Relaxed structures from a DFT study of InCl3 adsorbed on hydroxylated monoclinic HfO2(-111), with 2.3 terminal OH and 2.3 bridging OH per nm²

They can include metastable forms and reference structures, such as a clean host or a free molecule. Learned potentials proposed many of the starting structures, and made any amorphous part.

A slab (Cl3H12Hf36InO78), relaxed in r2SCAN+rVV10 with the first 45 atoms held:
130
Lattice="11.8704 0 0 -4.9449 11.0328 0 0 0 32" pbc="T T F"
H 5.751 0.775 5.004
H 0.148 4.439 5
H 6.411 8.122 5.001
O 6.536 0.742 5.556
O 0.933 4.409 5.553
O 7.196 8.091 5.554
H 7.313 2.317 5.789
H 1.708 5.995 5.787
H -3.897 9.674 5.787
O 7.827 3.063 6.194
O 2.221 6.74 6.193
O -3.384 10.418 6.194
O 10.59 0.437 6.717
O 4.985 4.115 6.717
O -0.62 7.793 6.717
O 4.18 0.523 6.891
O -1.425 4.201 6.891
O 4.84 7.878 6.891
O 1.743 1.992 7.309
Hf 9.5 2.307 7.263
O 8.008 5.67 7.308
Hf 3.895 5.984 7.263
O 2.403 9.348 7.307
Hf -1.71 9.662 7.263
Hf 6.26 0.164 7.485
O 8.253 0.694 7.528
Hf 3.756 2.563 7.468
Hf 0.655 3.841 7.484
O 2.648 4.372 7.528
Hf -1.849 6.241 7.467
Hf 6.92 7.519 7.484
O -2.957 8.05 7.527
Hf 4.416 9.918 7.467
Hf 0.508 0.409 7.787
Hf 6.774 4.087 7.787
Hf 1.168 7.764 7.787
O 5.817 2.115 8.188
O 0.213 5.793 8.187
O 6.478 9.47 8.187
O -0.555 2.245 8.378
O 5.71 5.923 8.378
O 0.104 9.6 8.378
O 8.502 3.201 8.729
O 2.897 6.879 8.728
O -2.708 10.556 8.728
O 3.696 2.776 9.433
O -1.896 6.458 9.444
O 4.367 10.133 9.428
O 6.614 0.146 9.773
O 1.008 3.841 9.798
O 7.288 7.502 9.8
O 0.208 0.309 9.943
O 6.466 3.98 9.937
O 0.865 7.646 9.947
Hf 5.49 1.974 10.289
Hf -0.129 5.665 10.319
Hf 6.163 9.333 10.292
Hf 5.999 5.962 10.538
Hf 0.395 9.633 10.543
O 4.221 0.413 10.591
Hf -0.27 2.295 10.571
O -1.391 4.087 10.593
O 4.88 7.772 10.578
O 9.638 1.683 10.705
O 4.012 5.362 10.684
Hf 2.909 7.179 10.743
O -1.573 9.027 10.707
Hf -2.699 10.85 10.746
Hf 8.508 3.49 10.752
Hf 8.361 0.119 10.973
Hf 2.754 3.795 10.983
Hf -2.829 7.461 11.021
O 1.768 1.805 11.348
O 2.436 9.152 11.335
O 8.034 5.464 11.356
O 7.231 1.944 11.483
O -3.967 9.316 11.5
O 1.623 5.623 11.553
O 4.536 2.996 11.842
O 5.209 10.351 11.834
O -1.055 6.591 11.926
O -0.223 2.665 12.618
O 5.988 6.258 12.556
O 0.402 9.943 12.557
O 8.79 3.482 12.918
O 3.243 7.223 12.9
O -2.406 10.914 12.904
O 2.421 3.674 13.111
O -3.188 7.372 13.095
O 3.082 11.008 13.064
Hf 1.497 1.692 13.488
Hf 7.718 5.364 13.483
Hf 2.134 9.054 13.489
O 5.607 1.397 13.718
O 6.268 8.762 13.732
Hf 7.587 1.912 13.801
Hf 4.511 3.205 13.801
Hf 2.069 5.647 13.75
O 0.907 7.456 13.819
Hf -3.613 9.307 13.799
Hf 5.152 10.561 13.792
Hf -1.119 6.96 13.94
O 0.247 0.119 14.002
O 6.507 3.772 13.987
Hf 5.034 7.18 14.04
Hf -0.59 10.844 14.029
Hf -1.353 3.443 14.11
O 9.685 1.526 14.328
O 0.091 5.056 14.286
O 4.086 5.239 14.338
O -2.351 5.342 14.392
O -1.545 8.978 14.353
O 3.283 1.661 14.564
O 3.929 9.022 14.562
O 6.691 6.399 15.087
O 1.081 10.06 15.078
O 0.501 2.642 15.172
H 7.216 7.142 15.493
H 1.601 10.78 15.519
O 7.324 1.334 15.716
O -3.883 8.694 15.713
H 0.31 1.997 15.865
O 2.071 5.722 15.858
H 8.055 1.4 16.337
H 2.875 5.456 16.314
H -3.119 8.601 16.291
In 0.292 4.806 16.552
Cl -0.837 7.002 16.638
Cl 9.98 3.52 16.685
Cl 1.336 3.81 18.403

A slab (Cl3H12Hf36InO78), relaxed in r2SCAN+rVV10 with the first 45 atoms held:
130
Lattice="11.8704 0 0 -4.9449 11.0328 0 0 0 32" pbc="T T F"
H 5.751 0.775 5.004
H 0.148 4.439 5
H 6.411 8.122 5.001
O 6.536 0.742 5.556
O 0.933 4.409 5.553
O 7.196 8.091 5.554
H 7.313 2.317 5.789
H 1.708 5.995 5.787
H -3.897 9.674 5.787
O 7.827 3.063 6.194
O 2.221 6.74 6.193
O -3.384 10.418 6.194
O 10.59 0.437 6.717
O 4.985 4.115 6.717
O -0.62 7.793 6.717
O 4.18 0.523 6.891
O -1.425 4.201 6.891
O 4.84 7.878 6.891
O 1.743 1.992 7.309
Hf 9.5 2.307 7.263
O 8.008 5.67 7.308
Hf 3.895 5.984 7.263
O 2.403 9.348 7.307
Hf -1.71 9.662 7.263
Hf 6.26 0.164 7.485
O 8.253 0.694 7.528
Hf 3.756 2.563 7.468
Hf 0.655 3.841 7.484
O 2.648 4.372 7.528
Hf -1.849 6.241 7.467
Hf 6.92 7.519 7.484
O -2.957 8.05 7.527
Hf 4.416 9.918 7.467
Hf 0.508 0.409 7.787
Hf 6.774 4.087 7.787
Hf 1.168 7.764 7.787
O 5.817 2.115 8.188
O 0.213 5.793 8.187
O 6.478 9.47 8.187
O -0.555 2.245 8.378
O 5.71 5.923 8.378
O 0.104 9.6 8.378
O 8.502 3.201 8.729
O 2.897 6.879 8.728
O -2.708 10.556 8.728
O 3.704 2.769 9.434
O -1.906 6.44 9.429
O 4.358 10.133 9.44
O 6.627 0.156 9.798
O 1.002 3.819 9.79
O 7.272 7.503 9.784
O 0.2 0.306 9.944
O 6.473 3.968 9.945
O 0.87 7.661 9.936
Hf 5.495 1.975 10.292
Hf -0.111 5.652 10.289
Hf 6.142 9.341 10.311
Hf 6 5.955 10.538
Hf 0.396 9.642 10.536
O 4.223 0.417 10.592
Hf -0.276 2.281 10.588
O -1.383 4.091 10.618
O 4.88 7.763 10.6
O 9.618 1.677 10.691
O 4.025 5.349 10.677
Hf 2.908 7.162 10.748
O -1.577 9.046 10.676
Hf -2.705 10.857 10.744
Hf 8.521 3.493 10.757
Hf 8.383 0.101 11.015
Hf 2.751 3.795 10.979
Hf -2.847 7.487 10.964
O 8.043 5.466 11.349
O 1.76 1.803 11.351
O 2.439 9.145 11.358
O 7.235 1.948 11.545
O 1.625 5.623 11.491
O -3.973 9.316 11.488
O -1.041 6.697 11.828
O 4.542 2.968 11.852
O 5.198 10.33 11.883
O -0.32 2.53 12.629
O 5.99 6.238 12.558
O 0.42 9.958 12.564
O 3.188 7.171 12.901
O -2.383 10.87 12.901
O 8.839 3.514 12.956
O -3.175 7.371 13.04
O 2.431 3.672 13.073
O 3.106 11.02 13.142
Hf 1.455 1.682 13.49
Hf 7.734 5.378 13.488
Hf 2.148 9.019 13.48
Hf 7.588 1.957 13.758
Hf 4.483 3.218 13.805
O -0.007 5.089 13.767
Hf 1.992 5.598 13.819
Hf -1.109 6.923 13.781
O 6.262 8.731 13.765
Hf -3.618 9.28 13.796
O 0.255 0.081 13.931
O 5.626 1.397 13.858
O 6.497 3.788 13.923
Hf 5.169 10.516 13.911
Hf 5.006 7.125 14.041
O 0.913 7.46 14.013
Hf -0.615 10.832 14.014
Hf -1.251 3.547 14.165
O 4.07 5.233 14.403
O -1.525 8.942 14.406
O -2.349 5.431 14.494
O 3.897 8.935 14.539
O 9.613 1.566 14.557
O 3.265 1.66 14.55
O 0.51 2.69 15.061
O 6.688 6.373 15.081
O 1.031 9.997 15.124
H 7.212 7.117 15.491
H 0.987 3.387 15.565
O -3.854 8.604 15.692
O 7.428 1.716 15.839
O 1.728 5.073 15.752
H 0.829 9.315 15.773
H 6.618 1.542 16.325
H 2.497 5.065 16.327
H -3.09 8.572 16.272
Cl 5.625 10.465 16.598
In 9.27 1.454 16.831
Cl 10.178 3.717 16.801
Cl 8.348 1.221 18.983

A slab (Cl3H12Hf36InO78), relaxed in r2SCAN+rVV10 with the first 45 atoms held:
130
Lattice="11.8704 0 0 -4.9449 11.0328 0 0 0 32" pbc="T T F"
H 5.751 0.775 5.004
H 0.148 4.439 5
H 6.411 8.122 5.001
O 6.536 0.742 5.556
O 0.933 4.409 5.553
O 7.196 8.091 5.554
H 7.313 2.317 5.789
H 1.708 5.995 5.787
H -3.897 9.674 5.787
O 7.827 3.063 6.194
O 2.221 6.74 6.193
O -3.384 10.418 6.194
O 10.59 0.437 6.717
O 4.985 4.115 6.717
O -0.62 7.793 6.717
O 4.18 0.523 6.891
O -1.425 4.201 6.891
O 4.84 7.878 6.891
O 1.743 1.992 7.309
Hf 9.5 2.307 7.263
O 8.008 5.67 7.308
Hf 3.895 5.984 7.263
O 2.403 9.348 7.307
Hf -1.71 9.662 7.263
Hf 6.26 0.164 7.485
O 8.253 0.694 7.528
Hf 3.756 2.563 7.468
Hf 0.655 3.841 7.484
O 2.648 4.372 7.528
Hf -1.849 6.241 7.467
Hf 6.92 7.519 7.484
O -2.957 8.05 7.527
Hf 4.416 9.918 7.467
Hf 0.508 0.409 7.787
Hf 6.774 4.087 7.787
Hf 1.168 7.764 7.787
O 5.817 2.115 8.188
O 0.213 5.793 8.187
O 6.478 9.47 8.187
O -0.555 2.245 8.378
O 5.71 5.923 8.378
O 0.104 9.6 8.378
O 8.502 3.201 8.729
O 2.897 6.879 8.728
O -2.708 10.556 8.728
O 3.699 2.763 9.43
O -1.907 6.456 9.44
O 4.364 10.123 9.433
O 6.607 0.141 9.79
O 1.007 3.825 9.784
O 7.287 7.511 9.798
O 0.208 0.29 9.945
O 6.475 3.983 9.936
O 0.86 7.661 9.944
Hf 5.494 1.975 10.29
Hf -0.123 5.663 10.311
Hf 6.155 9.33 10.291
Hf -0.265 2.277 10.538
Hf 6.001 5.964 10.536
O 4.222 0.413 10.618
O -1.385 4.086 10.6
O 4.883 7.772 10.593
Hf 0.384 9.636 10.588
O 9.63 1.671 10.678
Hf 8.513 3.484 10.748
O 4.028 5.368 10.676
Hf 2.9 7.18 10.744
O -1.592 9.032 10.691
Hf -2.689 10.848 10.756
Hf 8.357 0.117 10.979
Hf 2.758 3.81 10.965
Hf -2.827 7.456 11.015
O 1.778 1.788 11.349
O 8.044 5.467 11.359
O 2.421 9.158 11.352
O 7.23 1.945 11.491
O 1.632 5.638 11.488
O -3.975 9.303 11.545
O 4.564 3.02 11.828
O -1.067 6.652 11.883
O 5.202 10.323 11.851
O -0.275 2.56 12.558
O 6.024 6.279 12.564
O 0.34 9.885 12.629
O 8.793 3.493 12.902
O 3.222 7.192 12.901
O 2.43 3.693 13.04
O -2.371 10.869 12.956
O -3.16 7.342 13.142
O 3.091 11.027 13.073
Hf 1.469 1.7 13.488
Hf 7.753 5.341 13.481
Hf 2.115 9.037 13.491
O 5.598 1.411 13.768
Hf 7.597 1.92 13.819
Hf 4.496 3.244 13.781
O -0.003 5.053 13.765
Hf 1.987 5.602 13.796
Hf -3.623 9.311 13.757
Hf 5.143 10.573 13.805
O 0.232 0.11 13.925
Hf -1.097 6.838 13.911
O 0.915 7.436 13.931
O 6.286 8.751 13.857
Hf -1.26 3.447 14.041
O 6.519 3.782 14.014
Hf 4.99 7.154 14.014
Hf -0.592 10.901 14.165
O 9.675 1.555 14.403
O 4.08 5.264 14.406
O 3.256 1.752 14.495
O 9.502 5.258 14.54
O -1.597 8.921 14.556
O 3.925 9.015 14.55
O 0.423 2.694 15.081
O 6.635 6.32 15.124
O 1.17 10.044 15.061
H 0.947 3.438 15.492
H 1.647 10.742 15.565
O 1.751 4.927 15.693
O 7.334 1.394 15.752
H 6.433 5.638 15.774
O -3.784 9.06 15.836
H 8.103 1.386 16.327
H 2.515 4.895 16.273
H 7.277 8.871 16.317
Cl -0.639 6.787 16.598
Cl 3.909 0.036 16.801
In -1.942 8.806 16.831
Cl -2.865 8.571 18.982

A slab (Cl3H12Hf36InO78), relaxed in r2SCAN+rVV10 with the first 45 atoms held:
130
Lattice="11.8704 0 0 -4.9449 11.0328 0 0 0 32" pbc="T T F"
H 5.751 0.775 5.004
H 0.148 4.439 5
H 6.411 8.122 5.001
O 6.536 0.742 5.556
O 0.933 4.409 5.553
O 7.196 8.091 5.554
H 7.313 2.317 5.789
H 1.708 5.995 5.787
H -3.897 9.674 5.787
O 7.827 3.063 6.194
O 2.221 6.74 6.193
O -3.384 10.418 6.194
O 10.59 0.437 6.717
O 4.985 4.115 6.717
O -0.62 7.793 6.717
O 4.18 0.523 6.891
O -1.425 4.201 6.891
O 4.84 7.878 6.891
O 1.743 1.992 7.309
Hf 9.5 2.307 7.263
O 8.008 5.67 7.308
Hf 3.895 5.984 7.263
O 2.403 9.348 7.307
Hf -1.71 9.662 7.263
Hf 6.26 0.164 7.485
O 8.253 0.694 7.528
Hf 3.756 2.563 7.468
Hf 0.655 3.841 7.484
O 2.648 4.372 7.528
Hf -1.849 6.241 7.467
Hf 6.92 7.519 7.484
O -2.957 8.05 7.527
Hf 4.416 9.918 7.467
Hf 0.508 0.409 7.787
Hf 6.774 4.087 7.787
Hf 1.168 7.764 7.787
O 5.817 2.115 8.188
O 0.213 5.793 8.187
O 6.478 9.47 8.187
O -0.555 2.245 8.378
O 5.71 5.923 8.378
O 0.104 9.6 8.378
O 8.502 3.201 8.729
O 2.897 6.879 8.728
O -2.708 10.556 8.728
O 3.701 2.771 9.433
O -1.9 6.451 9.442
O 4.361 10.124 9.431
O 6.616 0.148 9.78
O 1.007 3.848 9.796
O 7.281 7.497 9.797
O 0.202 0.302 9.941
O 6.468 3.978 9.938
O 0.868 7.647 9.947
Hf 5.495 1.975 10.292
Hf -0.127 5.664 10.311
Hf 6.157 9.333 10.294
Hf 5.997 5.955 10.545
Hf 0.396 9.633 10.544
O 4.225 0.413 10.6
Hf -0.274 2.29 10.566
O -1.389 4.091 10.599
O 4.883 7.768 10.601
O 9.631 1.682 10.69
O 4.007 5.361 10.672
Hf 2.911 7.18 10.748
O -1.575 9.027 10.689
Hf -2.697 10.847 10.741
Hf 8.513 3.492 10.759
Hf 8.362 0.119 10.98
Hf 2.756 3.793 10.976
Hf -2.836 7.464 11.008
O 1.769 1.803 11.321
O 2.437 9.152 11.345
O 8.029 5.465 11.362
O 7.236 1.95 11.498
O -3.967 9.306 11.496
O 1.619 5.628 11.56
O 4.547 3.005 11.842
O 5.203 10.352 11.837
O -1.054 6.633 11.901
O -0.263 2.605 12.602
O 5.955 6.198 12.576
O 0.401 9.92 12.563
O 8.815 3.503 12.94
O 3.218 7.205 12.904
O -2.396 10.897 12.89
O 2.43 3.667 13.083
O -3.196 7.346 13.088
O 3.088 11.016 13.077
Hf 1.484 1.666 13.456
Hf 7.726 5.356 13.501
Hf 2.136 9.049 13.501
O 5.605 1.404 13.727
Hf 1.997 5.62 13.744
O 6.25 8.741 13.724
Hf 7.6 1.925 13.808
Hf 4.504 3.208 13.803
Hf -3.621 9.292 13.785
Hf 5.153 10.563 13.801
O 0.239 0.088 13.936
Hf -1.129 6.921 13.899
O 0.927 7.454 13.945
O 6.501 3.774 14.006
O 0.026 5.086 14.032
Hf 5.012 7.159 14.042
Hf -0.594 10.84 14.021
Hf -1.28 3.457 14.147
O -1.555 8.969 14.334
O 9.681 1.54 14.391
O 3.999 5.258 14.445
O -2.371 5.348 14.499
O 3.275 1.667 14.552
O 3.92 9.015 14.573
O 0.524 2.592 15.065
O 6.677 6.394 15.094
O 1.076 10.072 15.085
H 1.109 3.213 15.519
H 7.197 7.141 15.494
H 1.592 10.808 15.507
O 7.313 1.347 15.728
O 7.966 8.7 15.705
O 1.805 5.078 15.89
H 8.074 1.343 16.315
H 2.663 5.056 16.334
H -3.145 8.633 16.291
Cl -0.832 7.29 16.672
Cl -1.594 3.607 16.884
In 0.174 5.216 17.214
Cl 1.219 4.982 19.271

A slab (H12Hf36O78), relaxed in r2SCAN+rVV10 with the first 45 atoms held:
126
Lattice="11.8704 0 0 -4.9449 11.0328 0 0 0 28" pbc="T T F"
H 5.751 0.775 5.004
H 0.148 4.439 5
H 6.411 8.122 5.001
O 6.536 0.742 5.556
O 0.933 4.409 5.553
O 7.196 8.091 5.554
H 7.313 2.317 5.789
H 1.708 5.995 5.787
H -3.897 9.674 5.787
O 7.827 3.063 6.194
O 2.221 6.74 6.193
O -3.384 10.418 6.194
O 10.59 0.437 6.717
O 4.985 4.115 6.717
O -0.62 7.793 6.717
O 4.18 0.523 6.891
O -1.425 4.201 6.891
O 4.84 7.878 6.891
O 1.743 1.992 7.309
Hf 9.5 2.307 7.263
O 8.008 5.67 7.308
Hf 3.895 5.984 7.263
O 2.403 9.348 7.307
Hf -1.71 9.662 7.263
Hf 6.26 0.164 7.485
O 8.253 0.694 7.528
Hf 3.756 2.563 7.468
Hf 0.655 3.841 7.484
O 2.648 4.372 7.528
Hf -1.849 6.241 7.467
Hf 6.92 7.519 7.484
O -2.957 8.05 7.527
Hf 4.416 9.918 7.467
Hf 0.508 0.409 7.787
Hf 6.774 4.087 7.787
Hf 1.168 7.764 7.787
O 5.817 2.115 8.188
O 0.213 5.793 8.187
O 6.478 9.47 8.187
O -0.555 2.245 8.378
O 5.71 5.923 8.378
O 0.104 9.6 8.378
O 8.502 3.201 8.729
O 2.897 6.879 8.728
O -2.708 10.556 8.728
O 3.699 2.784 9.438
O -1.903 6.452 9.432
O 4.364 10.129 9.434
O 6.616 0.152 9.784
O 1.013 3.822 9.787
O 7.277 7.501 9.789
O 0.21 0.303 9.94
O 6.469 3.979 9.939
O 0.864 7.656 9.943
Hf 5.487 1.982 10.295
Hf -0.109 5.65 10.293
Hf 6.153 9.33 10.295
Hf -0.266 2.282 10.543
Hf 0.398 9.636 10.545
O 4.219 0.414 10.591
O -1.383 4.087 10.593
Hf 5.996 5.957 10.552
O 4.884 7.769 10.607
O 9.632 1.683 10.689
O 4.023 5.36 10.69
O -1.575 9.029 10.704
Hf -2.695 10.847 10.748
Hf 8.511 3.495 10.751
Hf 2.903 7.171 10.755
Hf 8.362 0.124 10.983
Hf 2.751 3.806 11.007
Hf -2.85 7.465 10.988
O 1.777 1.796 11.357
O 8.033 5.467 11.36
O 2.439 9.154 11.351
O 7.235 1.955 11.504
O 1.631 5.627 11.495
O -3.972 9.306 11.503
O 5.22 10.363 11.845
O 4.538 2.996 11.855
O -1.083 6.614 11.856
O -0.244 2.599 12.575
O 5.998 6.24 12.582
O 0.407 9.962 12.56
O 8.826 3.517 12.921
O 3.225 7.208 12.925
O -2.405 10.888 12.918
O 2.413 3.669 13.131
O -3.177 7.342 13.087
O 3.107 11.03 13.081
Hf 1.501 1.687 13.491
Hf 7.739 5.361 13.513
Hf 2.142 9.052 13.499
O 5.614 1.395 13.77
Hf 7.602 1.929 13.818
Hf 4.504 3.208 13.818
Hf -1.106 6.892 13.809
O 0.865 7.497 13.793
O 6.265 8.751 13.753
Hf -3.611 9.283 13.804
Hf 5.164 10.565 13.806
O 0.039 5.074 13.909
Hf 2.019 5.665 13.858
O 0.256 0.103 14.024
Hf -1.257 3.483 14.036
O 6.527 3.771 13.997
Hf -0.586 10.826 14.039
Hf 5.011 7.147 14.056
O 9.685 1.577 14.436
O 4.107 5.2 14.366
O -1.537 8.925 14.395
O 3.27 1.646 14.579
O -2.348 5.336 14.567
O 3.937 9.034 14.565
O 0.378 2.625 15.135
O 6.695 6.392 15.11
O 1.084 10.054 15.096
H 7.212 7.138 15.51
H 1.601 10.793 15.51
O 7.322 1.327 15.742
H 0.142 1.915 15.741
O -3.887 8.714 15.739
O 1.992 6.054 15.799
H 8.111 1.284 16.287
H -3.093 8.661 16.277
H 2.651 5.669 16.379
